Relaxed structures: Li2Cd2PSb

In Li2Cd2PSb, every Cd atom was replaced by Zn, Hg or Pb. Each began in the structure of Li2Cd2PSb, and the atoms and the lattice relaxed within its symmetry.

Li2Cd2PSb (R3m), relaxed in LDA (VASP):
{"group": "R3m", "cell": {"a": 4.434, "c": 21.737}, "sites": [["Cd", "3a", 0, 0, 0.252], ["Cd", "3a", 0, 0, 0.7639], ["Li", "3a", 0, 0, 0], ["Li", "3a", 0, 0, 0.5126], ["P", "3a", 0, 0, 0.8827], ["Sb", "3a", 0, 0, 0.382]]}

Li2Cd2PSb (R3m), relaxed in TM (VASP):
{"group": "R3m", "cell": {"a": 4.479, "c": 21.969}, "sites": [["Cd", "3a", 0, 0, 0.2516], ["Cd", "3a", 0, 0, 0.7644], ["Li", "3a", 0, 0, 0.0016], ["Li", "3a", 0, 0, 0.5105], ["P", "3a", 0, 0, 0.8834], ["Sb", "3a", 0, 0, 0.3817]]}

Li2Cd2PSb (R3m), relaxed in revPBE0 (VASP):
{"group": "R3m", "cell": {"a": 4.548, "c": 22.272}, "sites": [["Cd", "3a", 0, 0, 0.2366], ["Cd", "3a", 0, 0, 0.7476], ["Li", "3a", 0, 0, 0.4879], ["Li", "3a", 0, 0, 0.9995], ["P", "3a", 0, 0, 0.1173], ["Sb", "3a", 0, 0, 0.6179]]}

Li2Cd2PSb (R3m), relaxed in HSE06 (our DFT code):
{"group": "R3m", "cell": {"a": 4.522, "c": 22.133}, "sites": [["Cd", "3a", 0, 0, 0.252], ["Cd", "3a", 0, 0, 0.7637], ["Li", "3a", 0, 0, 0.0004], ["Li", "3a", 0, 0, 0.5123], ["P", "3a", 0, 0, 0.8827], ["Sb", "3a", 0, 0, 0.382]]}

Li2Cd2PSb (R3m), relaxed in AM05 (SIESTA):
{"group": "R3m", "cell": {"a": 4.505, "c": 22.061}, "sites": [["Cd", "3a", 0, 0, 0.236], ["Cd", "3a", 0, 0, 0.7484], ["Li", "3a", 0, 0, 0.4872], ["Li", "3a", 0, 0, 0.9997], ["P", "3a", 0, 0, 0.1175], ["Sb", "3a", 0, 0, 0.618]]}

Li2Zn2PSb (R3m), relaxed in LDA (VASP):
{"group": "R3m", "cell": {"a": 4.195, "c": 20.55}, "sites": [["Li", "3a", 0, 0, 0.514], ["Li", "3a", 0, 0, 0.9988], ["P", "3a", 0, 0, 0.881], ["Sb", "3a", 0, 0, 0.3831], ["Zn", "3a", 0, 0, 0.2522], ["Zn", "3a", 0, 0, 0.7641]]}

Li2Zn2PSb (R3m), relaxed in r2SCAN (our DFT code):
{"group": "R3m", "cell": {"a": 4.272, "c": 20.89}, "sites": [["Li", "3a", 0, 0, 0.0009], ["Li", "3a", 0, 0, 0.4861], ["P", "3a", 0, 0, 0.1191], ["Sb", "3a", 0, 0, 0.6169], ["Zn", "3a", 0, 0, 0.2362], ["Zn", "3a", 0, 0, 0.7475]]}

Li2Zn2PSb (R3m), relaxed in revPBE0 (VASP):
{"group": "R3m", "cell": {"a": 4.299, "c": 21.068}, "sites": [["Li", "3a", 0, 0, 0.0008], ["Li", "3a", 0, 0, 0.4865], ["P", "3a", 0, 0, 0.1188], ["Sb", "3a", 0, 0, 0.6169], ["Zn", "3a", 0, 0, 0.2364], ["Zn", "3a", 0, 0, 0.7474]]}

Li2Zn2PSb (R3m), relaxed in HSE06 (our DFT code):
{"group": "R3m", "cell": {"a": 4.286, "c": 20.97}, "sites": [["Li", "3a", 0, 0, 0.0007], ["Li", "3a", 0, 0, 0.4864], ["P", "3a", 0, 0, 0.1188], ["Sb", "3a", 0, 0, 0.617], ["Zn", "3a", 0, 0, 0.2363], ["Zn", "3a", 0, 0, 0.7476]]}

Li2Hg2PSb (R3m), relaxed in LDA (VASP):
{"group": "R3m", "cell": {"a": 4.448, "c": 21.871}, "sites": [["Hg", "3a", 0, 0, 0.2519], ["Hg", "3a", 0, 0, 0.7647], ["Li", "3a", 0, 0, 0.514], ["Li", "3a", 0, 0, 0.9979], ["P", "3a", 0, 0, 0.8823], ["Sb", "3a", 0, 0, 0.3823]]}

Li2Hg2PSb (R3m), relaxed in TM (VASP):
{"group": "R3m", "cell": {"a": 4.493, "c": 22.014}, "sites": [["Hg", "3a", 0, 0, 0.2354], ["Hg", "3a", 0, 0, 0.7489], ["Li", "3a", 0, 0, 0.4878], ["Li", "3a", 0, 0, 0.9993], ["P", "3a", 0, 0, 0.1171], ["Sb", "3a", 0, 0, 0.6183]]}

Li2Hg2PSb (R3m), relaxed in HSE06 (our DFT code):
{"group": "R3m", "cell": {"a": 4.525, "c": 22.166}, "sites": [["Hg", "3a", 0, 0, 0.2361], ["Hg", "3a", 0, 0, 0.7474], ["Li", "3a", 0, 0, 0.0015], ["Li", "3a", 0, 0, 0.4861], ["P", "3a", 0, 0, 0.1181], ["Sb", "3a", 0, 0, 0.6176]]}

Li2Pb2PSb (R3m), unstable to distortion according to a learned potential, relaxed in LDA (VASP):
{"group": "R3m", "cell": {"a": 4.359, "c": 28.015}, "sites": [["Li", "3a", 0, 0, 0], ["Li", "3a", 0, 0, 0.4838], ["P", "3a", 0, 0, 0.1234], ["Pb", "3a", 0, 0, 0.2324], ["Pb", "3a", 0, 0, 0.743], ["Sb", "3a", 0, 0, 0.6242]]}

Li2Pb2PSb (R3m), unstable to distortion according to a learned potential, relaxed in AM05 (SIESTA):
{"group": "R3m", "cell": {"a": 4.52, "c": 27.705}, "sites": [["Li", "3a", 0, 0, 0.0001], ["Li", "3a", 0, 0, 0.4835], ["P", "3a", 0, 0, 0.122], ["Pb", "3a", 0, 0, 0.2331], ["Pb", "3a", 0, 0, 0.7436], ["Sb", "3a", 0, 0, 0.6244]]}

Li2Hg2PSb (R3m), held on the lattice of Li2Cd2PSb, relaxed in PBEsol (our DFT code):
{"group": "R3m", "cell": {"a": 4.48, "c": 21.951}, "sites": [["Hg", "3a", 0, 0, 0.2516], ["Hg", "3a", 0, 0, 0.7647], ["Li", "3a", 0, 0, 0.5141], ["Li", "3a", 0, 0, 0.9983], ["P", "3a", 0, 0, 0.8823], ["Sb", "3a", 0, 0, 0.3823]]}

Li2Hg2PSb (R3m), held on the lattice of Li2Cd2PSb, relaxed in LDA (VASP):
{"group": "R3m", "cell": {"a": 4.434, "c": 21.736}, "sites": [["Hg", "3a", 0, 0, 0.2354], ["Hg", "3a", 0, 0, 0.7484], ["Li", "3a", 0, 0, 0.0017], ["Li", "3a", 0, 0, 0.486], ["P", "3a", 0, 0, 0.1176], ["Sb", "3a", 0, 0, 0.6178]]}

Li2Hg2PSb (R3m), held on the lattice of Li2Cd2PSb, relaxed in r2SCAN (our DFT code):
{"group": "R3m", "cell": {"a": 4.525, "c": 22.141}, "sites": [["Hg", "3a", 0, 0, 0.2521], ["Hg", "3a", 0, 0, 0.7641], ["Li", "3a", 0, 0, 0.5142], ["Li", "3a", 0, 0, 0.9983], ["P", "3a", 0, 0, 0.882], ["Sb", "3a", 0, 0, 0.3824]]}

Li2Hg2PSb (R3m), held on the lattice of Li2Cd2PSb, relaxed in HSE06 (our DFT code):
{"group": "R3m", "cell": {"a": 4.522, "c": 22.13}, "sites": [["Hg", "3a", 0, 0, 0.2361], ["Hg", "3a", 0, 0, 0.7475], ["Li", "3a", 0, 0, 0.0014], ["Li", "3a", 0, 0, 0.4861], ["P", "3a", 0, 0, 0.118], ["Sb", "3a", 0, 0, 0.6176]]}
